Relaxed crystal structures

CsPbCl3 (Pnma), relaxed in r2SCAN+rVV10:
{"group": "Pnma", "cell": {"a": 9.174, "b": 4.422, "c": 16.021}, "sites": [["Cs", "4c", 0.4075, 0.25, 0.6708], ["Pb", "4c", 0.1635, 0.25, 0.4369], ["Cl", "4c", 0.1646, 0.25, 0], ["Cl", "4c", 0.3054, 0.25, 0.2893], ["Cl", "4c", 0.0275, 0.25, 0.6155]]}

CsPbCl3 (R-3), relaxed in r2SCAN+rVV10:
{"group": "R-3", "cell": {"a": 7.705, "c": 21.876}, "sites": [["Cs", "6c", 0, 0, 0.3691], ["Pb", "6c", 0, 0, 0.1614], ["Cl", "18f", 0.3191, 0.0754, 0.2458]]}

CsPbCl3 (P63mc), relaxed in r2SCAN+rVV10:
{"group": "P6_3mc", "cell": {"a": 7.488, "c": 7.148}, "sites": [["Cs", "2b", "1/3", "2/3", 0.657], ["Pb", "2a", 0, 0, -0.0362], ["Cl", "6c", 0.1735, 0.8265, 0.2199]]}

CsPbCl3 (P213), relaxed in r2SCAN+rVV10:
{"group": "P2_13", "cell": {"a": 9.074}, "sites": [["Cs", "4a", 0.0734, 0.0734, 0.0734], ["Pb", "4a", 0.3763, 0.3763, 0.3763], ["Cl", "12b", 0.2841, 0.568, 0.6001]]}

CsPbCl3 (P21/m), relaxed in r2SCAN+rVV10:
{"group": "P2_1/m", "cell": {"a": 5.677, "b": 8.388, "c": 7.344, "beta": 100.71}, "sites": [["Cs", "2e", 0.3871, 0.25, 0.5855], ["Pb", "2e", -0.0165, 0.25, 0.0371], ["Cl", "2e", 0.4955, 0.25, 0.0831], ["Cl", "4f", 0.0772, 0.9672, 0.2713]]}

CsSrCl3 (R-3), relaxed in r2SCAN+rVV10:
{"group": "R-3", "cell": {"a": 7.723, "c": 22.023}, "sites": [["Cs", "6c", 0, 0, 0.3651], ["Sr", "6c", 0, 0, 0.1595], ["Cl", "18f", 0.3187, 0.0657, 0.243]]}

CsPbCl3 (P-1), relaxed in r2SCAN+rVV10:
{"group": "P-1", "cell": {"a": 7.995, "b": 9.146, "c": 11.124, "alpha": 103.15, "beta": 79, "gamma": 120.82}, "sites": [["Cs", "2i", 0.1412, 0.3701, 0.0601], ["Cs", "2i", 0.2628, 0.5319, 0.4534], ["Pb", "2i", 0.0945, 0.0698, 0.6701], ["Pb", "2i", 0.4287, -0.0347, 0.1881], ["Cl", "2i", 0.061, 0.6851, 0.2882], ["Cl", "2i", 0.1702, 0.8076, 0.6783], ["Cl", "2i", 0.3131, 0.1717, 0.4181], ["Cl", "2i", 0.1408, 0.0155, 0.1151], ["Cl", "2i", 0.351, 0.7563, 0.955], ["Cl", "2i", 0.4275, 0.2907, 0.7962]]}

CsPbCl3 (Fddd), relaxed in r2SCAN+rVV10:
{"group": "Fddd", "origin": 2, "cell": {"a": 9.501, "b": 12.312, "c": 27.094}, "sites": [["Cs", "16g", 0.125, 0.125, 0.0532], ["Pb", "16g", 0.125, 0.125, 0.7063], ["Cl", "16e", 0.824, 0.125, 0.125], ["Cl", "32h", 0.6441, 0.3582, 0.0279]]}

CsPbCl3 (C2/c), relaxed in r2SCAN+rVV10:
{"group": "C2/c", "cell": {"a": 11.992, "b": 9.515, "c": 12.562, "beta": 94.32}, "sites": [["Cs", "8f", 0.1318, 0.1197, 0.3479], ["Pb", "8f", 0.0983, 0.3651, 0.9072], ["Cl", "4e", 0, 0.4354, 0.25], ["Cl", "4e", 0, 0.8274, 0.25], ["Cl", "8f", 0.1156, 0.3773, 0.528], ["Cl", "8f", 0.1401, 0.138, 0.0601]]}
